Relaxed crystal structures

LaWN3 (Pnma), relaxed in r2SCAN:
{"group": "Pnma", "cell": {"a": 5.628, "b": 7.941, "c": 5.67}, "sites": [["La", "4c", 0.0091, 0.25, 0.498], ["W", "4a", 0, 0, 0], ["N", "4c", 0.4975, 0.25, 0.5568], ["N", "8d", 0.2369, 0.5295, 0.7388]]}

ScWN3 (Pnma), relaxed in r2SCAN:
{"group": "Pnma", "cell": {"a": 5.526, "b": 7.56, "c": 5.199}, "sites": [["Sc", "4c", 0.0735, 0.25, 0.483], ["W", "4a", 0, 0, 0], ["N", "4c", 0.4607, 0.25, 0.6214], ["N", "8d", 0.1927, 0.5636, 0.6884]]}

PaSiN3 (Pnma), relaxed in r2SCAN:
{"group": "Pnma", "cell": {"a": 5.253, "b": 7.402, "c": 5.226}, "sites": [["Pa", "4c", 0.0398, 0.25, 0.495], ["Si", "4a", 0, 0, 0], ["N", "4c", 0.4882, 0.25, 0.5699], ["N", "8d", 0.2043, 0.5367, 0.7055]]}

TiTaN3 (Pnma), relaxed in r2SCAN:
{"group": "Pnma", "cell": {"a": 5.464, "b": 7.661, "c": 5.108}, "sites": [["Ti", "4c", 0.0526, 0.25, 0.4898], ["Ta", "4a", 0, 0, 0], ["N", "4c", 0.4286, 0.25, 0.6559], ["N", "8d", 0.1799, 0.5806, 0.6722]]}

Mg3AsN (Imma), relaxed in r2SCAN:
{"group": "Imma", "cell": {"a": 5.943, "b": 8.402, "c": 5.963}, "sites": [["Mg", "4e", 0, 0.25, 0.0344], ["Mg", "8g", 0.25, 0.5177, 0.25], ["As", "4e", 0, 0.25, 0.5006], ["N", "4a", 0, 0, 0]]}

TiTaN3 (R3c), relaxed in r2SCAN:
{"group": "R3c", "cell": {"a": 5.189, "c": 14.172}, "sites": [["Ti", "6a", 0, 0, 0.288], ["Ta", "6a", 0, 0, 0.0021], ["N", "18b", 0.024, 0.3584, 0.0635]]}

ZrTaN3 (Cmcm), relaxed in r2SCAN:
{"group": "Cmcm", "cell": {"a": 3.047, "b": 9.883, "c": 7.418}, "sites": [["Zr", "4c", 0, 0.2582, 0.25], ["Ta", "4a", 0, 0, 0], ["N", "4c", 0, 0.9093, 0.25], ["N", "8f", 0, 0.6356, 0.4301]]}
